Relaxed point defects in Gd2Ge2O7 (P1)

Each is one defect in a periodic cell, named by the atoms that it adds and removes. Nearby atoms may have rearranged, and its site needn't be the most stable one. Unless it was free, the lattice is the bulk crystal's, which may come from another functional.

One interstitial H atom (Gd12Ge12HO42, net moment 1 μB), relaxed in r2SCAN with the lattice free:
67
Lattice="6.7554 -0.0403 -0.0623 0.2114 6.8691 -0.021 -5.4687 0.4196 18.6383" pbc="T T T"
O 0.197 4.501 0.526
O 2.427 6.695 0.485
O 2.664 2.827 0.939
O 4.509 5.168 1.626
Ge 3.132 6.165 2.07
O 5.305 2.739 2.178
O -0.177 0.112 2.285
O 2.038 5.041 2.837
Gd -0.236 4.779 3.001
Ge -0.516 1.578 3.116
Gd 3.137 3.04 3.071
O 3.306 0.589 3.208
O 0.875 2.614 3.516
O 4.565 4.649 4.501
O -1.141 1.367 4.741
O 0.479 4.702 5.324
Gd 3.723 0.176 5.431
O 3.073 2.515 5.503
O 1.501 0.304 5.878
Gd 0.665 2.436 5.909
Ge 4.251 3.735 5.974
Ge 0.68 5.938 6.513
O 3.474 5.049 6.897
O -1.25 3.144 7.046
O -0.858 6.773 6.985
H 2.564 4.897 7.288
O 1.207 5.295 8.046
O 1.245 2.415 8.128
O 3.525 0.627 8.226
Ge -1.343 6.963 8.701
Ge 2.53 1.838 9.112
Gd -0.649 3.424 9.252
O -1.674 5.454 9.466
O 3.594 3.133 9.656
O -0.715 1.163 9.751
Gd 2.808 5.44 9.782
O 2.089 0.914 10.563
O 1.045 4.299 10.551
O -0.983 3.07 11.703
O 3.319 5.021 11.992
Gd -3.24 2.638 12.119
Gd 0.117 0.907 12.182
Ge 0.387 4.093 12.16
O -2.142 0.617 12.336
O 0.063 5.582 12.947
O 1.337 2.877 12.987
Ge -3.025 6.381 13.121
O 2.145 0.487 13.49
O -2.765 2.848 14.255
O -0.305 1.182 14.659
O -2.32 5.88 14.714
Gd 0.135 5.733 15.246
Gd 1.904 2.217 15.289
Ge -1.488 2.331 15.296
O 2.028 4.521 15.32
O -0.446 3.548 15.985
Ge -3.516 5.653 16.08
O 1.965 6.884 16.35
O -2.629 1.625 16.482
O -2.94 4.482 17.36
O -0.576 6.057 17.413
Ge -2.061 0.457 17.772
O -5.124 2.554 17.853
O -0.844 1.548 18.463
Ge -4.083 3.771 18.541
Gd -0.718 3.846 18.49
Gd 1.258 7.211 18.533

One Ge vacancy (Gd24Ge23O84), relaxed in r2SCAN:
131
Lattice="6.5728 -6.8775 -0.0414 20.1759 -6.9274 -0.1145 1.3671 0.4485 18.4222" pbc="T T T"
O 20.17 -9.185 0.36
O 15.697 -6.998 0.429
O 8.903 -6.589 0.468
O 6.872 -2.4 0.595
O 22.657 -10.872 0.754
O 9.396 -3.829 0.895
O 11.013 -8.296 1.5
O 17.778 -8.388 1.582
O 26.693 -13.544 2.038
O 11.913 -4.076 2.043
Ge 16.341 -7.493 2.084
Ge 9.618 -7.417 2.057
O 13.251 -6.687 2.086
O 5.104 -3.942 2.241
O 22.063 -8.633 2.544
O 15.251 -8.626 2.801
Gd 19.759 -8.868 2.93
Ge 12.892 -5.235 2.945
Gd 23.11 -10.666 3.003
Gd 12.958 -8.869 3.001
Ge 6.084 -5.183 3.026
O 16.689 -6.168 3.145
Gd 9.779 -3.76 3.125
O 9.904 -6.149 3.193
O 20.82 -11.027 3.305
O 7.476 -4.149 3.437
O 17.783 -9.053 4.421
O 25.669 -12.47 4.503
O 12.273 -5.504 4.548
O 4.353 -2.088 4.497
O 13.687 -9 5.247
O 20.542 -9.014 5.164
O 23.062 -11.158 5.351
Gd 10.369 -6.622 5.503
Gd 17.169 -6.637 5.455
O 9.695 -4.267 5.463
Gd 20.603 -11.299 5.745
O 14.929 -6.52 5.781
Gd 7.248 -4.406 5.848
O 8.138 -6.501 5.877
Ge 17.367 -9.853 5.977
Ge 3.982 -2.939 6.039
Ge 13.938 -7.781 6.445
Ge 20.743 -7.832 6.415
O 19.167 -6.923 6.778
O 12.376 -6.841 6.811
O 18.705 -10.551 6.868
O 16.575 -8.6 6.873
O 5.316 -3.667 6.919
O 3.214 -1.689 6.962
O 21.276 -11.28 7.933
O 17.021 -6.206 8.038
O 7.946 -4.328 8.04
O 20.869 -8.371 8.059
O 14.063 -8.275 8.1
O 10.237 -6.162 8.101
Ge 11.936 -6.786 8.544
Ge 18.714 -6.82 8.503
Ge 22.565 -11.917 8.884
Gd 19.373 -10.267 9.038
Ge 9.202 -5.016 9.01
Gd 5.988 -3.362 9.092
Gd 16.002 -8.435 9.295
O 18.296 -8.28 9.32
O 23.654 -10.632 9.425
Gd 2.631 -1.495 9.38
O 4.926 -1.369 9.389
O 26.101 -12.591 9.483
O 12.729 -5.688 9.598
O 10.282 -3.758 9.626
O 21.139 -9.557 10.372
O 8.729 -5.965 10.42
O 15.545 -5.948 10.375
O 7.733 -2.599 10.414
O 5.656 -3.786 11.576
O 12.449 -3.806 11.603
Gd 26.924 -12.891 11.772
Gd 23.56 -11.072 11.773
O 16.585 -8.762 11.801
Gd 13.566 -5.993 11.834
O 3.219 -1.812 11.863
Ge 20.434 -9.696 11.956
Gd 10.212 -4.196 11.984
Ge 7.039 -2.76 11.994
O 18.059 -6.243 12.089
O 11.291 -6.194 12.221
O 20.054 -8.196 12.71
O 13.231 -8.14 12.699
O 21.356 -10.952 12.767
Ge 16.941 -7.381 12.769
Ge 10.133 -7.338 12.84
O 7.981 -4.002 12.814
O 15.535 -6.469 13.295
O 8.718 -6.405 13.292
O 23.95 -10.985 14.014
O 26.416 -12.648 14.359
O 17.63 -7.921 14.422
O 10.541 -4.432 14.581
O 4.214 -0.958 14.565
O 13.148 -5.675 14.744
Ge 25.259 -11.488 15.006
O 21.868 -9.319 14.983
Gd 13.232 -7.999 15.036
Gd 20.009 -8.02 14.97
Gd 15.347 -4.769 15.012
O 8.558 -2.385 14.965
Gd 8.326 -4.663 15.052
Ge 11.971 -4.634 15.508
Ge 16.344 -8.251 15.596
Ge 2.92 -1.338 15.705
O 6.144 -3.354 15.773
O 19.407 -10.066 15.91
O 15.42 -6.862 16.131
O 1.907 0.03 16.18
O 17.652 -5.345 16.326
O 23.766 -9.107 16.994
O 17.025 -9.008 17.038
O 13.056 -7.815 17.153
O 19.393 -7.488 17.177
O 11.84 -5.129 17.346
O 8.564 -4.282 17.472
O 15.016 -4.313 17.609
O 11.033 -6.341 17.71
Ge 18.367 -6.147 17.729
Gd 28.042 -13.292 18.214
O 26.209 -11.997 18.249
Ge 22.681 -9.955 18.198
Gd 14.487 -6.603 18.24
Gd 19.311 -9.611 18.283
Ge 9.431 -3.009 18.285
Gd 5.949 -2.733 18.337
